Relaxed point defects in Y5Ta2N5 (I4/mmm)

Each is one defect in a periodic cell, named by the atoms that it adds and removes. Nearby atoms may have rearranged, and its site needn't be the most stable one. Unless it was free, the lattice is the bulk crystal's, which may come from another functional.

O in place of one N atom (N44OTa18Y45), relaxed in r2SCAN:
108
Lattice="10.4612 0 0 0 10.4612 0 -15.6918 -15.6918 15.2951" pbc="T T T"
O 0.004 0.002 0.001
N 3.471 0.001 0.001
N 6.993 0.002 0.001
Y 5.233 1.746 0
Y 1.776 1.775 0
Y 8.69 1.775 0
N 0.002 3.471 0.001
N 3.478 3.478 0.001
N 6.988 3.477 0.001
Y 1.747 5.232 0
Y 5.233 5.232 0
Y 8.719 5.232 0
N 0.002 6.993 0.001
N 3.478 6.987 0.001
N 6.988 6.987 0.001
Y 1.776 8.689 0
Y 5.233 8.718 0
Y 8.69 8.689 0
N -1.731 -1.732 2.437
N 1.736 -1.731 2.437
Y 0.002 0.001 2.449
Y 3.488 0.001 2.41
Y 6.978 0.001 2.41
N -1.731 1.735 2.437
N 1.735 1.734 2.437
Y 0.002 3.487 2.41
Y 3.493 3.492 2.417
Y 6.974 3.491 2.417
N 5.233 5.232 2.446
Y 0.002 6.977 2.41
Y 3.493 6.972 2.417
Y 6.974 6.973 2.417
N 5.233 -1.743 2.451
N 5.233 1.745 2.451
N -1.742 5.232 2.451
N 1.746 5.232 2.451
Y -1.741 -1.742 4.832
Y 1.746 -1.742 4.832
Y 5.233 -1.746 4.826
Y -1.741 1.745 4.831
Y 1.746 1.745 4.831
Y 5.233 1.748 4.825
Y -1.744 5.232 4.825
Y 1.749 5.232 4.825
Y 5.233 5.232 4.836
N -3.484 -3.485 4.918
N 0.002 -3.486 4.921
N 3.489 -3.486 4.919
N -3.485 0.001 4.921
N 0.002 0.001 4.894
N 3.489 0.001 4.921
N -3.485 3.488 4.919
N 0.002 3.488 4.921
N 3.489 3.488 4.919
Ta -6.97 -6.971 7.011
Ta -3.486 -6.972 7.011
Ta 0.002 -6.973 7.003
Ta -6.971 -3.487 7.011
Ta -3.486 -3.487 7.011
Ta 0.002 -3.486 7.003
Ta -6.972 0.001 7.003
Ta -3.485 0.001 7.003
Ta 0.002 0.001 7.011
Ta -5.228 -5.229 8.286
Ta -1.742 -5.229 8.294
Ta 1.746 -5.229 8.294
Ta -5.228 -1.743 8.294
Ta -1.74 -1.741 8.286
Ta 1.744 -1.741 8.286
Ta -5.228 1.745 8.294
Ta -1.74 1.743 8.286
Ta 1.745 1.744 8.286
N -8.715 -8.716 10.378
N -5.228 -8.717 10.376
N -1.742 -8.716 10.378
N -8.716 -5.229 10.376
N -5.228 -5.229 10.404
N -1.741 -5.229 10.376
N -8.715 -1.743 10.378
N -5.228 -1.742 10.376
N -1.742 -1.743 10.378
Y -10.458 -10.46 10.462
Y -6.974 -10.46 10.471
Y -3.482 -10.46 10.472
Y -10.459 -6.975 10.471
Y -6.971 -6.972 10.464
Y -3.485 -6.972 10.465
Y -10.459 -3.483 10.471
Y -6.971 -3.486 10.464
Y -3.485 -3.486 10.465
N -6.972 -10.46 12.846
N -3.484 -10.46 12.846
N -10.459 -6.973 12.846
Y -5.228 -5.229 12.846
N -10.459 -3.485 12.846
Y -12.199 -12.2 12.88
Y -8.718 -12.2 12.879
Y -5.228 -12.205 12.886
N -10.459 -10.46 12.851
Y -12.199 -8.719 12.879
Y -8.718 -8.719 12.879
Y -5.228 -8.715 12.887
N -6.962 -6.963 12.86
N -3.495 -6.962 12.86
Y -12.204 -5.229 12.887
Y -8.714 -5.229 12.887
N -6.961 -3.496 12.86
N -3.495 -3.496 12.86
